Relaxed surfaces of ScVHf2Ge4Se12 (P3)

Miller indices refer to the conventional cell with roughly a = 6.5 Å, c = 12.9 Å. A slab's termination, or an adsorbate's site, needn't be the most stable one. Unless it was free, the lattice is the bulk crystal's, which may come from another functional.

A (0001) slab (4 Ge, 2 Hf, 1 Sc, 12 Se and 1 V atoms, net moment 2.2 μB), relaxed in r2SCAN+rVV10 with the first 8 atoms held:
20
Lattice="6.5886 0 0 -3.2943 5.7059 0 0 0 24.7829" pbc="T T F"
Ge 0 3.804 10.339
Se 2.18 0.15 10.807
Se 5.368 1.813 10.807
Se 2.334 3.743 10.807
Ge 0 0 13.477
Se 1.262 2.189 14.069
Se -2.03 3.519 14.069
Se 0.768 5.704 14.069
Se 4.383 0.152 7.496
Se 1.235 1.834 7.496
Se 4.265 3.72 7.496
Ge 0 3.804 7.993
Sc 0 0 9.111
V 3.294 1.902 9.159
Hf 3.294 1.902 15.719
Hf 0 3.804 15.727
Ge 0 0 16.117
Se 2.192 0.002 17.283
Se 5.49 1.898 17.283
Se 2.2 3.806 17.283

A (0001) slab (4 Ge, 2 Hf, 1 Sc, 12 Se and 1 V atoms, net moment 2.1 μB), relaxed in r2SCAN+rVV10 with the first 10 atoms held:
20
Lattice="6.5886 0 0 -3.2943 5.7059 0 0 0 25.2658" pbc="T T F"
Hf 3.294 1.902 9.741
Hf 0 3.804 9.747
Ge 0 0 10.144
Se 2.198 0.001 11.306
Se 5.489 1.903 11.306
Se 2.196 3.802 11.306
Se 4.386 0.152 14.459
Se 1.233 1.832 14.459
Se 4.264 3.722 14.459
Ge 0 3.804 14.951
Ge 0 0 7.555
Se 1.272 2.204 8.083
Se -2.021 3.502 8.083
Se 0.749 5.705 8.083
Sc 0 0 16.111
V 3.294 1.902 16.106
Ge 0 3.804 17.29
Se 2.193 0.157 17.761
Se 5.356 1.821 17.761
Se 2.334 3.728 17.761

A (0001) slab (4 Ge, 2 Hf, 1 Sc, 12 Se and 1 V atoms, net moment 2.4 μB), relaxed in RPBE with the first 8 atoms held:
20
Lattice="6.5886 0 0 -3.2943 5.7059 0 0 0 24.8225" pbc="T T F"
Ge 0 3.804 10.377
Se 2.17 0.173 10.857
Se 5.353 1.792 10.857
Se 2.36 3.74 10.857
Ge 0 0 13.083
Se 1.203 2.092 14.117
Se -2.084 3.618 14.117
Se 0.881 5.702 14.117
Se 4.387 0.174 7.421
Se 1.251 1.819 7.421
Se 4.244 3.713 7.421
Ge 0 3.804 7.977
Sc 0 0 9.067
V 3.294 1.902 9.132
Hf 3.294 1.902 15.807
Hf 0 3.804 15.822
Ge 0 0 16.086
Se 2.249 0.004 17.383
Se 5.461 1.946 17.383
Se 2.173 3.757 17.383

A (0001) slab (4 Ge, 2 Hf, 1 Sc, 12 Se and 1 V atoms, net moment 2.1 μB), relaxed in RPBE with the first 10 atoms held:
20
Lattice="6.5886 0 0 -3.2943 5.7059 0 0 0 24.8225" pbc="T T F"
Se 2.249 0.004 6.189
Se 5.461 1.946 6.189
Se 2.173 3.757 6.189
Ge 0 0 7.486
Hf 3.294 1.902 7.765
Hf 0 3.804 7.75
Se 1.203 2.092 9.455
Se -2.084 3.618 9.455
Se 0.881 5.702 9.455
Ge 0 0 10.49
Se 2.187 0.182 14.846
Se 5.338 1.803 14.846
Se 2.358 3.721 14.846
Ge 0 3.804 15.364
Sc 0 0 16.556
V 3.294 1.902 16.555
Ge 0 3.804 17.751
Se 4.401 0.184 18.257
Se 1.253 1.802 18.257
Se 4.228 3.72 18.257

A (0001) slab with H added as an adsorbate (4 Ge, 1 H, 2 Hf, 1 Sc, 12 Se and 1 V atoms, net moment 2.8 μB), relaxed in RPBE with the first 11 atoms held:
21
Lattice="6.5886 0 0 -3.2943 5.7059 0 0 0 24.8225" pbc="T T F"
Se 4.387 0.174 6.171
Se 1.251 1.819 6.171
Se 4.244 3.713 6.171
Ge 0 3.804 6.727
Sc 0 0 7.817
V 3.294 1.902 7.882
Ge 0 3.804 9.127
Se 2.17 0.173 9.607
Se 5.353 1.792 9.607
Se 2.36 3.74 9.607
Ge 0 0 11.833
Se 1.12 1.95 13.448
Se -2.171 3.761 13.444
Se 4.318 0.002 13.523
Hf 3.289 2.025 15.042
Hf -0.006 3.689 15.047
Ge 6.241 0.003 15.291
Se 2.236 0.002 16.686
Se 5.323 2.011 16.712
Se 2.031 3.699 16.714
H 3.21 0.01 17.806

A (0001) slab with H added as an adsorbate (4 Ge, 1 H, 2 Hf, 1 Sc, 12 Se and 1 V atoms, net moment 1.2 μB), relaxed in RPBE with the first 10 atoms held:
21
Lattice="6.5886 0 0 -3.2943 5.7059 0 0 0 24.8225" pbc="T T F"
Se 2.249 0.004 6.189
Se 5.461 1.946 6.189
Se 2.173 3.757 6.189
Ge 0 0 7.486
Hf 3.294 1.902 7.765
Hf 0 3.804 7.75
Se 1.203 2.092 9.455
Se -2.084 3.618 9.455
Se 0.881 5.702 9.455
Ge 0 0 10.49
Se 2.264 0.136 14.791
Se 5.339 1.893 14.791
Se 2.28 3.677 14.791
Ge 0 3.804 15.609
Sc 0 0 16.326
V 3.294 1.902 16.413
Se 4.461 0.272 18.003
Se 1.3 1.707 18.003
Se 4.122 3.727 18.003
Ge 0 3.804 18.251
H 0 3.804 19.807

A (0001) slab (4 Ge, 2 Hf, 1 Sc, 12 Se and 1 V atoms, net moment 2.5 μB), relaxed in RPBE with the first 11 atoms held:
20
Lattice="6.5886 0 0 -3.2943 5.7059 0 0 0 24.8225" pbc="T T F"
Se 4.387 0.174 6.171
Se 1.251 1.819 6.171
Se 4.244 3.713 6.171
Ge 0 3.804 6.727
Sc 0 0 7.817
V 3.294 1.902 7.882
Ge 0 3.804 9.127
Se 2.17 0.173 9.607
Se 5.353 1.792 9.607
Se 2.36 3.74 9.607
Ge 0 0 11.833
Se 1.14 1.988 13.232
Se -2.148 3.726 13.236
Se 1.001 5.7 13.235
Hf 3.286 1.9 14.876
Hf -0.006 3.804 14.89
Ge 3.287 5.704 15.089
Se 2.263 0.002 16.433
Se 5.448 1.96 16.433
Se 2.159 3.738 16.434

A (0001) slab with OH added as an adsorbate (4 Ge, 1 H, 2 Hf, 1 O, 1 Sc, 12 Se and 1 V atoms, net moment 2.5 μB), relaxed in RPBE with the first 11 atoms held:
22
Lattice="6.5886 0 0 -3.2943 5.7059 0 0 0 24.8225" pbc="T T F"
Se 4.387 0.174 6.171
Se 1.251 1.819 6.171
Se 4.244 3.713 6.171
Ge 0 3.804 6.727
Sc 0 0 7.817
V 3.294 1.902 7.882
Ge 0 3.804 9.127
Se 2.17 0.173 9.607
Se 5.353 1.792 9.607
Se 2.36 3.74 9.607
Ge 0 0 11.833
Se 4.335 0.004 13.286
Se 1.12 1.954 13.287
Se -2.161 3.754 13.279
Hf 3.29 1.91 14.752
Hf 0.003 3.812 14.761
Se 2.084 3.615 16.546
Se 2.425 0.007 16.55
Se 5.36 2.125 16.571
Ge -0.011 0.037 16.981
O -0.072 0.148 18.794
H -2.896 5.11 19.206

A (0001) slab (4 Ge, 2 Hf, 1 Sc, 12 Se and 1 V atoms, net moment 2.2 μB), relaxed in RPBE with the first 11 atoms held:
20
Lattice="6.5886 0 0 -3.2943 5.7059 0 0 0 24.8225" pbc="T T F"
Se 4.387 0.174 6.171
Se 1.251 1.819 6.171
Se 4.244 3.713 6.171
Ge 0 3.804 6.727
Sc 0 0 7.817
V 3.294 1.902 7.882
Ge 0 3.804 9.127
Se 2.17 0.173 9.607
Se 5.353 1.792 9.607
Se 2.36 3.74 9.607
Ge 0 0 11.833
Se -2.13 3.697 13.048
Se 1.156 2.008 13.056
Se 0.977 5.702 13.055
Hf 3.295 1.905 14.631
Hf -0.003 3.806 14.643
Se 2.353 0.008 16.285
Se 5.405 2.045 16.293
Se 2.118 3.67 16.284
Ge -0.002 0.005 17.256
